Relaxed structures from a DFT study of an adlayer of atomic F on Si/Ti-terminated C54-TiSi2(131) (axes a < b < c)

They can include metastable forms and reference structures, such as a clean host or a free molecule. Learned potentials proposed many of the starting structures, and made any amorphous part.

A slab (F14Si48Ti24), relaxed in rev-vdW-DF2 with the first 36 atoms held:
86
Lattice="11.2998 0 0 -0.3276 9.7828 0 0 0 22.5" pbc="T T F"
Ti 2.534 0.134 6.02
Si -0.004 1.211 6
Si 8.731 2.317 6.04
Ti 6.192 3.394 6.02
Si 3.653 4.472 6
Si 1.088 5.578 6.04
Ti 9.849 6.655 6.02
Si 7.311 7.733 6
Si 4.746 8.839 6.04
Si 6.667 0.95 6.576
Si 4.103 2.057 6.615
Ti 1.564 3.134 6.596
Si 10.325 4.211 6.576
Si 7.76 5.317 6.615
Ti 5.221 6.395 6.596
Si 2.682 7.472 6.576
Si 0.117 8.578 6.615
Ti 8.879 9.656 6.596
Si 4.083 0.167 8.302
Si 1.518 1.274 8.342
Ti 10.279 2.351 8.322
Si 7.74 3.428 8.302
Si 5.175 4.535 8.342
Ti 2.636 5.612 8.322
Si 0.098 6.689 8.302
Si 8.832 7.796 8.342
Ti 6.294 8.873 8.322
Si 8.189 1.013 8.918
Ti 5.651 2.09 8.898
Si 3.112 3.168 8.878
Si 0.547 4.274 8.918
Ti 9.308 5.351 8.898
Si 6.769 6.428 8.878
Si 4.204 7.535 8.918
Ti 1.666 8.612 8.898
Si 10.427 9.69 8.878
Si 0.486 2.417 10.59
Si 4.162 5.687 10.603
Ti 10.378 7.8 10.585
Si 7.819 8.941 10.6
Si 5.569 0.245 10.679
Ti 3.034 1.307 10.682
Si 9.214 3.516 10.67
Ti 6.698 4.578 10.684
Si 1.593 6.762 10.673
Si 8.266 6.515 11.149
Si 0.584 9.764 11.147
Si 7.161 2.112 11.195
Si 4.581 3.25 11.184
Si 10.82 5.364 11.196
Si 3.181 8.628 11.201
Ti 9.702 1.086 11.33
Ti 2.063 4.33 11.393
Ti 5.742 7.605 11.402
Si 4.628 1.356 12.753
Si 8.287 4.649 12.76
Si 0.557 7.947 12.792
Si 9.358 8.857 12.78
Ti 7.155 0.281 12.945
Si 1.859 2.362 12.931
Ti 10.784 3.52 12.925
Ti 3.173 6.807 12.937
Si 5.599 5.672 12.951
Si 3.687 4.283 13.344
Si 11.259 0.918 13.407
Si 7.409 7.533 13.389
Si 0.991 5.568 13.543
Si 8.644 2.298 13.569
Ti 6.201 3.231 13.631
Ti 9.862 6.527 13.616
Si 4.674 8.815 13.594
Ti 2.212 9.744 13.62
F 2.379 1.954 14.537
F 8.305 0.962 14.602
F 0.567 4.312 14.631
F 6.089 5.235 14.563
F 9.659 2.998 14.748
F 2.033 6.264 14.705
F 4.301 7.521 14.653
F 5.7 9.527 14.749
F 11.122 0.743 15.017
F 3.616 4.1 14.956
F 7.316 7.469 15.009
F 6.306 2.645 15.311
F 2.279 9.181 15.309
F 10.033 6.39 15.374

A slab (F14Si48Ti24), relaxed in rev-vdW-DF2 with the first 36 atoms held:
86
Lattice="11.2998 0 0 -0.3276 9.7828 0 0 0 22.5" pbc="T T F"
Ti 2.534 0.134 6.02
Si -0.004 1.211 6
Si 8.731 2.317 6.04
Ti 6.192 3.394 6.02
Si 3.653 4.472 6
Si 1.088 5.578 6.04
Ti 9.849 6.655 6.02
Si 7.311 7.733 6
Si 4.746 8.839 6.04
Si 6.667 0.95 6.576
Si 4.103 2.057 6.615
Ti 1.564 3.134 6.596
Si 10.325 4.211 6.576
Si 7.76 5.317 6.615
Ti 5.221 6.395 6.596
Si 2.682 7.472 6.576
Si 0.117 8.578 6.615
Ti 8.879 9.656 6.596
Si 4.083 0.167 8.302
Si 1.518 1.274 8.342
Ti 10.279 2.351 8.322
Si 7.74 3.428 8.302
Si 5.175 4.535 8.342
Ti 2.636 5.612 8.322
Si 0.098 6.689 8.302
Si 8.832 7.796 8.342
Ti 6.294 8.873 8.322
Si 8.189 1.013 8.918
Ti 5.651 2.09 8.898
Si 3.112 3.168 8.878
Si 0.547 4.274 8.918
Ti 9.308 5.351 8.898
Si 6.769 6.428 8.878
Si 4.204 7.535 8.918
Ti 1.666 8.612 8.898
Si 10.427 9.69 8.878
Ti 3.062 1.285 10.586
Si 0.531 2.41 10.599
Si 9.277 3.498 10.648
Ti 6.705 4.537 10.583
Si 4.16 5.666 10.6
Si 7.812 8.925 10.592
Si 5.578 0.248 10.668
Si 1.594 6.763 10.669
Ti 10.34 7.827 10.717
Si 4.592 3.249 11.144
Si 7.182 2.127 11.218
Si 10.859 5.375 11.216
Si 3.187 8.629 11.188
Si 0.623 9.766 11.202
Ti 2.08 4.346 11.309
Si 8.227 6.464 11.268
Ti 5.703 7.591 11.333
Ti 9.733 1.084 11.413
Si 0.716 7.84 12.726
Si 4.529 1.436 12.79
Si 2.073 2.358 12.793
Si 5.665 5.566 12.812
Ti 7.136 0.292 12.919
Ti 10.874 3.573 12.93
Si 8.236 4.584 12.877
Ti 3.15 6.761 12.928
Si 9.174 8.914 12.94
Si 0.108 1.037 13.354
Si 3.64 4.207 13.427
Si 7.222 7.529 13.388
Ti 9.833 6.55 13.478
Si 4.638 8.843 13.517
Si 8.713 2.3 13.557
Ti 6.175 3.236 13.596
Ti 2.226 9.78 13.597
Si 0.865 5.703 14.068
F 8.575 5.297 14.531
F 9.7 8.43 14.542
F 4.276 7.556 14.589
F 8.189 1.093 14.653
F 9.764 2.955 14.74
F 0.777 4.132 14.684
F 5.642 9.584 14.695
F 2.168 6.268 14.924
F 0.042 0.83 14.964
F 3.556 4.024 15.043
F 7.069 7.376 14.997
F 11.002 6.217 15.215
F 6.331 3.096 15.357
F 2.401 9.573 15.354

A slab (F14Si48Ti24), relaxed in rev-vdW-DF2 with the first 36 atoms held:
86
Lattice="11.2998 0 0 -0.3276 9.7828 0 0 0 22.5" pbc="T T F"
Ti 2.534 0.134 6.02
Si -0.004 1.211 6
Si 8.731 2.317 6.04
Ti 6.192 3.394 6.02
Si 3.653 4.472 6
Si 1.088 5.578 6.04
Ti 9.849 6.655 6.02
Si 7.311 7.733 6
Si 4.746 8.839 6.04
Si 6.667 0.95 6.576
Si 4.103 2.057 6.615
Ti 1.564 3.134 6.596
Si 10.325 4.211 6.576
Si 7.76 5.317 6.615
Ti 5.221 6.395 6.596
Si 2.682 7.472 6.576
Si 0.117 8.578 6.615
Ti 8.879 9.656 6.596
Si 4.083 0.167 8.302
Si 1.518 1.274 8.342
Ti 10.279 2.351 8.322
Si 7.74 3.428 8.302
Si 5.175 4.535 8.342
Ti 2.636 5.612 8.322
Si 0.098 6.689 8.302
Si 8.832 7.796 8.342
Ti 6.294 8.873 8.322
Si 8.189 1.013 8.918
Ti 5.651 2.09 8.898
Si 3.112 3.168 8.878
Si 0.547 4.274 8.918
Ti 9.308 5.351 8.898
Si 6.769 6.428 8.878
Si 4.204 7.535 8.918
Ti 1.666 8.612 8.898
Si 10.427 9.69 8.878
Si 5.614 0.212 10.589
Si 0.487 2.411 10.588
Ti 6.721 4.549 10.602
Si 4.18 5.664 10.614
Ti 10.373 7.797 10.59
Si 7.835 8.93 10.592
Ti 3.031 1.319 10.721
Si 9.223 3.5 10.664
Si 1.592 6.748 10.67
Si 8.257 6.509 11.127
Si 0.585 9.756 11.148
Si 7.153 2.099 11.206
Si 10.831 5.357 11.193
Si 3.186 8.62 11.175
Si 4.622 3.239 11.303
Ti 5.75 7.616 11.347
Ti 9.693 1.085 11.357
Ti 2.078 4.321 11.408
Si 4.66 1.183 12.744
Si 8.256 4.7 12.77
Si 5.736 5.637 12.824
Si 0.538 7.931 12.793
Si 9.31 8.822 12.797
Ti 7.17 0.233 12.916
Si 1.832 2.34 12.938
Ti 10.794 3.51 12.918
Ti 3.169 6.837 12.942
Si 11.244 0.873 13.431
Si 3.728 4.391 13.356
Si 7.365 7.403 13.448
Si 0.998 5.557 13.547
Si 8.617 2.317 13.56
Ti 9.875 6.509 13.605
Si 4.732 8.748 13.587
Ti 2.187 9.686 13.587
Ti 6.25 3.333 13.667
F 4.877 1.957 14.327
F 2.387 1.947 14.514
F 8.236 1.024 14.626
F 0.574 4.311 14.64
F 9.668 3.014 14.711
F 2.026 6.275 14.708
F 4.32 7.473 14.654
F 5.75 9.454 14.756
F 11.078 0.754 15.043
F 3.66 4.182 14.96
F 7.225 7.316 15.063
F 2.31 9.157 15.286
F 6.682 3.613 15.378
F 10.021 6.387 15.367

A slab (F14Si48Ti24), relaxed in rev-vdW-DF2 with the first 36 atoms held:
86
Lattice="11.2998 0 0 -0.3276 9.7828 0 0 0 22.5" pbc="T T F"
Ti 2.534 0.134 6.02
Si -0.004 1.211 6
Si 8.731 2.317 6.04
Ti 6.192 3.394 6.02
Si 3.653 4.472 6
Si 1.088 5.578 6.04
Ti 9.849 6.655 6.02
Si 7.311 7.733 6
Si 4.746 8.839 6.04
Si 6.667 0.95 6.576
Si 4.103 2.057 6.615
Ti 1.564 3.134 6.596
Si 10.325 4.211 6.576
Si 7.76 5.317 6.615
Ti 5.221 6.395 6.596
Si 2.682 7.472 6.576
Si 0.117 8.578 6.615
Ti 8.879 9.656 6.596
Si 4.083 0.167 8.302
Si 1.518 1.274 8.342
Ti 10.279 2.351 8.322
Si 7.74 3.428 8.302
Si 5.175 4.535 8.342
Ti 2.636 5.612 8.322
Si 0.098 6.689 8.302
Si 8.832 7.796 8.342
Ti 6.294 8.873 8.322
Si 8.189 1.013 8.918
Ti 5.651 2.09 8.898
Si 3.112 3.168 8.878
Si 0.547 4.274 8.918
Ti 9.308 5.351 8.898
Si 6.769 6.428 8.878
Si 4.204 7.535 8.918
Ti 1.666 8.612 8.898
Si 10.427 9.69 8.878
Si 0.506 2.42 10.592
Si 9.26 3.486 10.624
Ti 6.71 4.546 10.591
Si 4.173 5.671 10.605
Ti 10.371 7.792 10.593
Si 7.826 8.902 10.596
Si 5.587 0.226 10.654
Ti 3.031 1.308 10.686
Si 1.597 6.769 10.675
Si 0.588 9.759 11.14
Si 7.171 2.112 11.2
Si 4.596 3.25 11.223
Si 10.817 5.367 11.231
Si 3.203 8.633 11.186
Ti 9.705 1.07 11.338
Si 8.267 6.47 11.289
Ti 5.733 7.588 11.318
Ti 2.081 4.357 11.425
Si 4.678 1.286 12.689
Si 8.24 4.54 12.85
Si 5.759 5.608 12.842
Si 0.607 7.958 12.785
Si 9.314 8.843 12.795
Ti 7.119 0.248 12.908
Si 1.881 2.385 12.932
Ti 10.818 3.507 12.928
Ti 3.218 6.853 12.919
Si -0.002 0.884 13.37
Si 3.75 4.334 13.383
Si 7.27 7.549 13.443
Ti 2.531 0.03 13.48
Si 8.679 2.233 13.523
Ti 6.174 3.2 13.587
Si 1.014 5.606 13.57
Ti 9.89 6.585 13.677
Si 4.478 8.915 14.078
F 2.429 1.916 14.533
F 8.56 5.192 14.478
F 8.235 0.983 14.609
F 9.738 2.881 14.712
F 0.538 4.366 14.66
F 2.05 6.302 14.734
F 4.432 7.368 14.734
F 5.728 9.563 14.937
F 11.234 0.662 14.99
F 3.647 4.147 14.994
F 7.26 7.406 15.062
F 3.245 9.428 15.211
F 6.327 2.962 15.341
F 10.351 6.908 15.378

A slab (F16Si48Ti24), relaxed in rev-vdW-DF2 with the first 36 atoms held:
88
Lattice="11.2998 0 0 -0.3276 9.7828 0 0 0 22.5" pbc="T T F"
Ti 2.534 0.134 6.02
Si -0.004 1.211 6
Si 8.731 2.317 6.04
Ti 6.192 3.394 6.02
Si 3.653 4.472 6
Si 1.088 5.578 6.04
Ti 9.849 6.655 6.02
Si 7.311 7.733 6
Si 4.746 8.839 6.04
Si 6.667 0.95 6.576
Si 4.103 2.057 6.615
Ti 1.564 3.134 6.596
Si 10.325 4.211 6.576
Si 7.76 5.317 6.615
Ti 5.221 6.395 6.596
Si 2.682 7.472 6.576
Si 0.117 8.578 6.615
Ti 8.879 9.656 6.596
Si 4.083 0.167 8.302
Si 1.518 1.274 8.342
Ti 10.279 2.351 8.322
Si 7.74 3.428 8.302
Si 5.175 4.535 8.342
Ti 2.636 5.612 8.322
Si 0.098 6.689 8.302
Si 8.832 7.796 8.342
Ti 6.294 8.873 8.322
Si 8.189 1.013 8.918
Ti 5.651 2.09 8.898
Si 3.112 3.168 8.878
Si 0.547 4.274 8.918
Ti 9.308 5.351 8.898
Si 6.769 6.428 8.878
Si 4.204 7.535 8.918
Ti 1.666 8.612 8.898
Si 10.427 9.69 8.878
Si 0.505 2.401 10.565
Si 9.277 3.487 10.604
Si 4.138 5.674 10.563
Si 7.801 8.929 10.576
Si 5.564 0.244 10.661
Ti 3.041 1.31 10.655
Ti 6.69 4.575 10.679
Si 1.594 6.752 10.664
Ti 10.346 7.827 10.688
Si 7.165 2.121 11.185
Si 4.565 3.271 11.212
Si 10.851 5.37 11.199
Si 3.182 8.636 11.182
Si 0.594 9.769 11.225
Ti 2.059 4.319 11.307
Si 8.237 6.499 11.29
Ti 5.702 7.588 11.35
Ti 9.709 1.087 11.363
Si 4.634 1.337 12.705
Si 0.722 7.808 12.695
Si 8.327 4.499 12.756
Ti 7.132 0.329 12.932
Si 1.941 2.395 12.869
Ti 10.854 3.571 12.914
Si 5.532 5.639 12.86
Ti 3.143 6.811 12.925
Si 9.206 8.941 12.876
Si 0.014 1.066 13.305
Si 3.578 4.354 13.32
Si 7.252 7.652 13.314
Ti 9.827 6.588 13.454
Si 8.704 2.274 13.606
Ti 6.163 3.202 13.595
Si 4.651 8.825 13.59
Ti 2.21 9.746 13.601
Si 0.804 5.717 14.113
F 6.062 5.204 14.45
F 8.551 5.284 14.375
F 2.452 1.941 14.479
F 9.741 8.438 14.482
F 4.321 7.504 14.623
F 8.3 0.982 14.654
F 0.747 4.145 14.706
F 5.651 9.56 14.749
F 9.73 2.963 14.778
F 0.033 0.77 14.903
F 3.666 4.053 14.916
F 2.13 6.266 14.927
F 7.209 7.425 14.919
F 10.942 6.227 15.246
F 6.277 2.64 15.286
F 2.288 9.149 15.285

A slab (F16Si48Ti24), relaxed in rev-vdW-DF2 with the first 36 atoms held:
88
Lattice="11.2998 0 0 -0.3276 9.7828 0 0 0 22.5" pbc="T T F"
Ti 2.534 0.134 6.02
Si -0.004 1.211 6
Si 8.731 2.317 6.04
Ti 6.192 3.394 6.02
Si 3.653 4.472 6
Si 1.088 5.578 6.04
Ti 9.849 6.655 6.02
Si 7.311 7.733 6
Si 4.746 8.839 6.04
Si 6.667 0.95 6.576
Si 4.103 2.057 6.615
Ti 1.564 3.134 6.596
Si 10.325 4.211 6.576
Si 7.76 5.317 6.615
Ti 5.221 6.395 6.596
Si 2.682 7.472 6.576
Si 0.117 8.578 6.615
Ti 8.879 9.656 6.596
Si 4.083 0.167 8.302
Si 1.518 1.274 8.342
Ti 10.279 2.351 8.322
Si 7.74 3.428 8.302
Si 5.175 4.535 8.342
Ti 2.636 5.612 8.322
Si 0.098 6.689 8.302
Si 8.832 7.796 8.342
Ti 6.294 8.873 8.322
Si 8.189 1.013 8.918
Ti 5.651 2.09 8.898
Si 3.112 3.168 8.878
Si 0.547 4.274 8.918
Ti 9.308 5.351 8.898
Si 6.769 6.428 8.878
Si 4.204 7.535 8.918
Ti 1.666 8.612 8.898
Si 10.427 9.69 8.878
Si 5.622 0.23 10.613
Si 0.48 2.409 10.552
Si 4.149 5.659 10.563
Si 7.809 8.917 10.554
Ti 3.033 1.326 10.685
Si 9.249 3.505 10.664
Ti 6.686 4.56 10.694
Si 1.603 6.759 10.673
Ti 10.359 7.84 10.656
Si 7.208 2.106 11.218
Si 10.857 5.399 11.177
Si 8.236 6.509 11.229
Si 3.185 8.657 11.18
Si 0.899 0.018 11.299
Ti 9.702 1.064 11.276
Si 4.574 3.249 11.32
Ti 2.057 4.307 11.28
Ti 5.706 7.6 11.361
Si 8.394 4.512 12.693
Si 0.69 7.772 12.679
Si 4.681 1.238 12.775
Si 1.87 2.393 12.843
Si 9.266 8.963 12.825
Ti 7.2 0.308 12.943
Ti 10.82 3.658 12.948
Si 5.501 5.672 12.873
Ti 3.138 6.88 12.934
Si 7.349 7.614 13.21
Si 11.154 1.209 13.317
Si 3.497 4.444 13.322
Ti 6.17 3.339 13.458
Ti 9.774 6.576 13.472
Si 4.712 8.786 13.627
Ti 2.18 9.719 13.574
Si 8.452 2.519 14.184
Si 0.669 5.762 14.256
F 2.408 1.938 14.427
F 4.899 2.035 14.386
F 9.825 8.516 14.418
F 6.049 5.207 14.482
F 8.404 0.927 14.723
F 7.88 6.898 14.653
F 4.318 7.493 14.691
F 0.725 4.18 14.787
F 5.764 9.445 14.81
F 0.003 0.834 14.893
F 3.529 4.157 14.92
F 2.007 6.346 14.99
F 9.724 3.087 15.062
F 7.242 2.985 15.287
F 2.204 9.152 15.273
F 10.769 6.226 15.365

A slab (F16Si48Ti24), relaxed in rev-vdW-DF2 with the first 36 atoms held:
88
Lattice="11.2998 0 0 -0.3276 9.7828 0 0 0 22.5" pbc="T T F"
Ti 2.534 0.134 6.02
Si -0.004 1.211 6
Si 8.731 2.317 6.04
Ti 6.192 3.394 6.02
Si 3.653 4.472 6
Si 1.088 5.578 6.04
Ti 9.849 6.655 6.02
Si 7.311 7.733 6
Si 4.746 8.839 6.04
Si 6.667 0.95 6.576
Si 4.103 2.057 6.615
Ti 1.564 3.134 6.596
Si 10.325 4.211 6.576
Si 7.76 5.317 6.615
Ti 5.221 6.395 6.596
Si 2.682 7.472 6.576
Si 0.117 8.578 6.615
Ti 8.879 9.656 6.596
Si 4.083 0.167 8.302
Si 1.518 1.274 8.342
Ti 10.279 2.351 8.322
Si 7.74 3.428 8.302
Si 5.175 4.535 8.342
Ti 2.636 5.612 8.322
Si 0.098 6.689 8.302
Si 8.832 7.796 8.342
Ti 6.294 8.873 8.322
Si 8.189 1.013 8.918
Ti 5.651 2.09 8.898
Si 3.112 3.168 8.878
Si 0.547 4.274 8.918
Ti 9.308 5.351 8.898
Si 6.769 6.428 8.878
Si 4.204 7.535 8.918
Ti 1.666 8.612 8.898
Si 10.427 9.69 8.878
Ti 3.069 1.272 10.565
Si 0.53 2.382 10.581
Si 9.278 3.476 10.605
Si 4.15 5.662 10.565
Si 1.636 6.728 10.587
Si 7.808 8.928 10.586
Si 5.569 0.228 10.661
Ti 6.684 4.572 10.686
Ti 10.347 7.842 10.726
Si 7.177 2.11 11.177
Si 4.56 3.251 11.15
Si 10.853 5.367 11.186
Si 3.168 8.619 11.209
Ti 2.064 4.335 11.277
Si 8.232 6.494 11.291
Si 0.646 9.756 11.29
Ti 9.731 1.086 11.392
Ti 5.694 7.583 11.38
Si 4.584 1.404 12.714
Si 0.744 7.696 12.713
Si 2.084 2.353 12.762
Si 8.316 4.487 12.752
Ti 7.147 0.322 12.924
Ti 10.855 3.566 12.885
Si 5.49 5.597 12.89
Ti 3.139 6.734 12.914
Si 9.207 8.937 12.913
Si 7.252 7.63 13.334
Si 0.079 1.135 13.357
Si 3.568 4.194 13.389
Ti 9.811 6.54 13.44
Si 4.63 8.847 13.544
Si 8.71 2.271 13.613
Ti 6.17 3.186 13.585
Ti 2.583 0.072 13.661
Si 0.844 5.622 14.041
F 0.907 8.511 14.336
F 8.514 5.282 14.378
F 6.022 5.19 14.481
F 9.729 8.408 14.496
F 4.191 7.6 14.631
F 8.293 0.99 14.665
F 0.761 4.059 14.664
F 5.66 9.567 14.694
F 9.711 2.987 14.777
F 2.148 6.176 14.906
F 7.163 7.429 14.939
F 0.018 0.909 14.96
F 3.546 3.936 14.996
F 10.968 6.14 15.175
F 6.269 2.635 15.277
F 3.046 0.391 15.358

A slab (F16Si48Ti24), relaxed in rev-vdW-DF2 with the first 36 atoms held:
88
Lattice="11.2998 0 0 -0.3276 9.7828 0 0 0 22.5" pbc="T T F"
Ti 2.534 0.134 6.02
Si -0.004 1.211 6
Si 8.731 2.317 6.04
Ti 6.192 3.394 6.02
Si 3.653 4.472 6
Si 1.088 5.578 6.04
Ti 9.849 6.655 6.02
Si 7.311 7.733 6
Si 4.746 8.839 6.04
Si 6.667 0.95 6.576
Si 4.103 2.057 6.615
Ti 1.564 3.134 6.596
Si 10.325 4.211 6.576
Si 7.76 5.317 6.615
Ti 5.221 6.395 6.596
Si 2.682 7.472 6.576
Si 0.117 8.578 6.615
Ti 8.879 9.656 6.596
Si 4.083 0.167 8.302
Si 1.518 1.274 8.342
Ti 10.279 2.351 8.322
Si 7.74 3.428 8.302
Si 5.175 4.535 8.342
Ti 2.636 5.612 8.322
Si 0.098 6.689 8.302
Si 8.832 7.796 8.342
Ti 6.294 8.873 8.322
Si 8.189 1.013 8.918
Ti 5.651 2.09 8.898
Si 3.112 3.168 8.878
Si 0.547 4.274 8.918
Ti 9.308 5.351 8.898
Si 6.769 6.428 8.878
Si 4.204 7.535 8.918
Ti 1.666 8.612 8.898
Si 10.427 9.69 8.878
Si 5.619 0.217 10.604
Si 0.505 2.394 10.566
Si 9.281 3.473 10.611
Ti 6.729 4.544 10.593
Si 4.166 5.65 10.585
Si 7.806 8.909 10.563
Ti 3.044 1.335 10.688
Si 1.612 6.751 10.658
Ti 10.338 7.813 10.694
Si 7.156 2.111 11.208
Si 10.875 5.362 11.208
Si 3.205 8.659 11.175
Si 0.589 9.762 11.236
Si 4.619 3.259 11.298
Ti 2.084 4.324 11.317
Si 8.216 6.495 11.28
Ti 5.708 7.582 11.252
Ti 9.682 1.063 11.379
Si 4.656 1.135 12.706
Si 0.74 7.753 12.684
Si 8.365 4.55 12.764
Si 5.705 5.615 12.79
Ti 7.106 0.275 12.921
Si 1.944 2.443 12.882
Ti 10.868 3.566 12.931
Ti 3.201 6.894 12.906
Si 9.114 8.89 12.889
Si 0.024 1.071 13.213
Si 3.626 4.481 13.358
Si 7.122 7.574 13.386
Ti 2.438 0.002 13.485
Ti 9.825 6.568 13.459
Si 8.679 2.277 13.582
Ti 6.221 3.314 13.651
Si 0.808 5.767 14.184
Si 4.358 8.93 14.175
F 4.84 2.024 14.295
F 8.542 5.288 14.42
F 2.427 1.967 14.468
F 9.652 8.443 14.499
F 0.511 0.346 14.659
F 8.168 1.044 14.673
F 0.755 4.182 14.733
F 4.391 7.357 14.747
F 9.755 2.885 14.77
F 3.641 4.201 14.958
F 2.074 6.354 15.045
F 7.119 7.34 14.996
F 5.674 9.529 14.962
F 10.895 6.242 15.282
F 3.157 9.411 15.305
F 6.668 3.589 15.358

A slab (F18Si48Ti24), relaxed in rev-vdW-DF2 with the first 36 atoms held:
90
Lattice="11.2998 0 0 -0.3276 9.7828 0 0 0 22.5" pbc="T T F"
Ti 2.534 0.134 6.02
Si -0.004 1.211 6
Si 8.731 2.317 6.04
Ti 6.192 3.394 6.02
Si 3.653 4.472 6
Si 1.088 5.578 6.04
Ti 9.849 6.655 6.02
Si 7.311 7.733 6
Si 4.746 8.839 6.04
Si 6.667 0.95 6.576
Si 4.103 2.057 6.615
Ti 1.564 3.134 6.596
Si 10.325 4.211 6.576
Si 7.76 5.317 6.615
Ti 5.221 6.395 6.596
Si 2.682 7.472 6.576
Si 0.117 8.578 6.615
Ti 8.879 9.656 6.596
Si 4.083 0.167 8.302
Si 1.518 1.274 8.342
Ti 10.279 2.351 8.322
Si 7.74 3.428 8.302
Si 5.175 4.535 8.342
Ti 2.636 5.612 8.322
Si 0.098 6.689 8.302
Si 8.832 7.796 8.342
Ti 6.294 8.873 8.322
Si 8.189 1.013 8.918
Ti 5.651 2.09 8.898
Si 3.112 3.168 8.878
Si 0.547 4.274 8.918
Ti 9.308 5.351 8.898
Si 6.769 6.428 8.878
Si 4.204 7.535 8.918
Ti 1.666 8.612 8.898
Si 10.427 9.69 8.878
Si 0.494 2.37 10.524
Si 4.163 5.662 10.527
Si 1.665 6.747 10.647
Si 7.794 8.913 10.555
Si 5.63 0.256 10.671
Ti 3.024 1.32 10.686
Si 9.299 3.496 10.68
Ti 6.703 4.591 10.661
Ti 10.328 7.861 10.704
Ti 9.714 1.015 11.235
Si 7.266 2.179 11.237
Si 4.585 3.271 11.215
Ti 2.077 4.293 11.197
Si 10.935 5.429 11.215
Si 3.24 8.659 11.204
Si 8.218 6.51 11.34
Ti 5.715 7.583 11.251
Si 0.598 9.75 11.342
Si 4.731 1.243 12.659
Si 8.304 4.399 12.726
Si 1.813 2.446 12.836
Si 5.57 5.729 12.824
Si 0.717 7.711 12.789
Si 9.145 8.924 12.896
Ti 7.155 0.467 13.021
Ti 10.8 3.674 12.959
Ti 3.179 6.899 12.971
Si 3.592 4.439 13.135
Si 11.114 1.207 13.288
Si 7.08 7.8 13.325
Ti 6.02 3.344 13.44
Ti 2.494 0.088 13.457
Ti 9.786 6.443 13.528
Si 4.458 9.117 14.226
F 2.376 1.951 14.436
F 6.111 5.297 14.423
F 0.939 8.617 14.436
F 4.11 3.658 14.544
F 9.714 8.454 14.459
F 9.832 3.154 14.739
F 4.401 7.524 14.75
F 8.256 1.304 14.753
F 2.191 6.236 14.832
F 11.131 0.916 14.884
F 0.845 4.137 14.919
Si 0.574 5.768 14.911
F 7.094 7.5 14.915
Si 8.149 2.956 15.03
F 9.118 5.871 15.124
F 5.739 9.71 15.082
F 6.427 2.749 15.329
F 3.26 9.592 15.32
F 0.302 6.126 16.435
F 8.354 3.335 16.559

A slab (F18Si48Ti24), relaxed in rev-vdW-DF2 with the first 36 atoms held:
90
Lattice="11.2998 0 0 -0.3276 9.7828 0 0 0 22.5" pbc="T T F"
Ti 2.534 0.134 6.02
Si -0.004 1.211 6
Si 8.731 2.317 6.04
Ti 6.192 3.394 6.02
Si 3.653 4.472 6
Si 1.088 5.578 6.04
Ti 9.849 6.655 6.02
Si 7.311 7.733 6
Si 4.746 8.839 6.04
Si 6.667 0.95 6.576
Si 4.103 2.057 6.615
Ti 1.564 3.134 6.596
Si 10.325 4.211 6.576
Si 7.76 5.317 6.615
Ti 5.221 6.395 6.596
Si 2.682 7.472 6.576
Si 0.117 8.578 6.615
Ti 8.879 9.656 6.596
Si 4.083 0.167 8.302
Si 1.518 1.274 8.342
Ti 10.279 2.351 8.322
Si 7.74 3.428 8.302
Si 5.175 4.535 8.342
Ti 2.636 5.612 8.322
Si 0.098 6.689 8.302
Si 8.832 7.796 8.342
Ti 6.294 8.873 8.322
Si 8.189 1.013 8.918
Ti 5.651 2.09 8.898
Si 3.112 3.168 8.878
Si 0.547 4.274 8.918
Ti 9.308 5.351 8.898
Si 6.769 6.428 8.878
Si 4.204 7.535 8.918
Ti 1.666 8.612 8.898
Si 10.427 9.69 8.878
Si 0.483 2.4 10.527
Si 4.146 5.655 10.535
Si 5.678 0.236 10.628
Si 7.81 8.895 10.562
Ti 3.036 1.331 10.672
Si 9.311 3.49 10.675
Ti 6.708 4.575 10.724
Si 1.628 6.76 10.674
Ti 10.322 7.861 10.69
Ti 9.73 1.013 11.235
Si 7.277 2.158 11.249
Ti 2.073 4.293 11.214
Si 10.92 5.433 11.221
Si 3.233 8.679 11.17
Si 0.611 9.761 11.216
Si 4.583 3.248 11.276
Ti 5.713 7.576 11.267
Si 8.223 6.51 11.375
Si 4.684 1.156 12.694
Si 0.692 7.767 12.671
Si 1.875 2.404 12.796
Si 8.454 4.28 12.82
Si 5.49 5.707 12.831
Ti 3.128 6.944 12.941
Si 9.135 8.951 12.92
Ti 7.155 0.426 12.976
Ti 10.926 3.682 12.965
Si 11.171 1.164 13.307
Si 3.489 4.485 13.285
Si 7.091 7.768 13.331
Ti 2.455 0.004 13.435
Ti 6.02 3.338 13.422
Ti 9.781 6.48 13.54
F 4.759 2.108 14.308
Si 4.342 9 14.277
F 2.388 1.974 14.393
F 6.123 5.254 14.395
F 0.626 0.229 14.528
F 10.48 2.172 14.539
F 9.663 8.534 14.515
F 8.182 1.279 14.769
F 2.094 6.376 14.833
F 4.39 7.441 14.843
Si 8.225 2.942 14.892
F 3.496 4.226 14.895
F 0.653 4.255 14.873
F 7.07 7.48 14.922
Si 0.494 5.921 14.955
F 5.645 9.648 15.049
F 9.111 5.939 15.15
F 3.113 9.489 15.351
F 6.704 3.062 15.514
F 9.074 3.344 16.161
F 0.291 6.188 16.51
